Relaxed surfaces of Ta5C4 (I4/m)

Miller indices refer to the conventional cell with roughly a = 7.0 Å, c = 4.4 Å. A slab's termination, or an adsorbate's site, needn't be the most stable one. Unless it was free, the lattice is the bulk crystal's, which may come from another functional.

A (001) slab (20 C and 25 Ta atoms), relaxed in r2SCAN:
45
Lattice="6.9689 0 0 0 6.9689 0 0 0 23.8663" pbc="T T F"
C 4.854 0.733 7.351
C 0.733 2.115 7.351
C 6.236 4.854 7.351
C 2.115 6.236 7.351
Ta 0 0 7.552
Ta 2.717 1.294 7.59
Ta 5.675 2.717 7.59
Ta 1.294 4.252 7.59
Ta 4.252 5.675 7.59
Ta 4.876 0.709 9.733
C 2.811 1.383 9.703
Ta 0.709 2.093 9.733
C 5.586 2.811 9.703
Ta 3.484 3.484 9.676
C 1.383 4.158 9.703
Ta 6.26 4.876 9.733
C 4.158 5.586 9.703
Ta 2.093 6.26 9.733
Ta 0 0 11.933
C 4.859 0.693 11.933
Ta 2.749 1.352 11.933
C 0.693 2.11 11.933
Ta 5.617 2.749 11.933
Ta 1.352 4.22 11.933
C 6.276 4.859 11.933
Ta 4.22 5.617 11.933
C 2.11 6.276 11.933
Ta 4.876 0.709 14.133
Ta 0.709 2.093 14.133
Ta 6.26 4.876 14.133
Ta 2.093 6.26 14.133
C 2.811 1.383 14.163
C 5.586 2.811 14.163
Ta 3.484 3.484 14.19
C 1.383 4.158 14.163
C 4.158 5.586 14.163
Ta 0 0 16.314
Ta 2.717 1.294 16.277
Ta 5.675 2.717 16.277
Ta 1.294 4.252 16.277
Ta 4.252 5.675 16.277
C 4.854 0.733 16.515
C 0.733 2.115 16.515
C 6.236 4.854 16.515
C 2.115 6.236 16.515

A (310) slab (20 C and 25 Ta atoms), relaxed in r2SCAN:
45
Lattice="4.4832 0 0 2.2416 11.0189 0 0 0 23.8212" pbc="T T F"
C 4.483 0.037 7.358
C 4.483 4.361 7.396
C 2.242 6.596 7.447
C 4.483 8.813 7.409
Ta 4.483 2.188 7.627
Ta 2.242 4.513 7.608
Ta 4.483 6.646 7.625
Ta 4.483 10.88 7.62
Ta 2.241 8.793 7.678
Ta 4.483 0.007 9.694
Ta 2.242 2.231 9.747
C 4.483 2.177 9.684
C 2.242 4.434 9.692
Ta 4.483 4.393 9.682
C 4.483 6.598 9.7
Ta 4.485 8.787 9.725
C 4.483 11.009 9.695
Ta 2.242 6.577 9.793
Ta 4.483 10.981 11.808
C 4.483 0.022 11.9
C 2.241 2.197 11.881
Ta 4.483 2.161 11.903
Ta 2.242 4.408 11.911
C 2.242 6.618 11.94
Ta 4.483 6.654 11.918
C 4.483 8.793 11.921
Ta 2.242 8.853 12.013
Ta 2.241 2.238 14.028
Ta 4.482 0.028 14.096
C 4.483 2.217 14.121
C 2.241 4.381 14.129
Ta 4.483 4.423 14.139
Ta 2.241 6.585 14.074
C 4.483 6.638 14.137
C 2.241 8.825 14.126
Ta 4.483 8.808 14.127
Ta 2.242 0.022 16.143
Ta 4.483 2.169 16.197
Ta 2.241 4.302 16.213
Ta 4.484 6.627 16.194
Ta 2.242 8.954 16.201
C 0 0.002 16.412
C 2.242 2.219 16.375
C 4.483 4.454 16.426
C 4.483 8.778 16.463
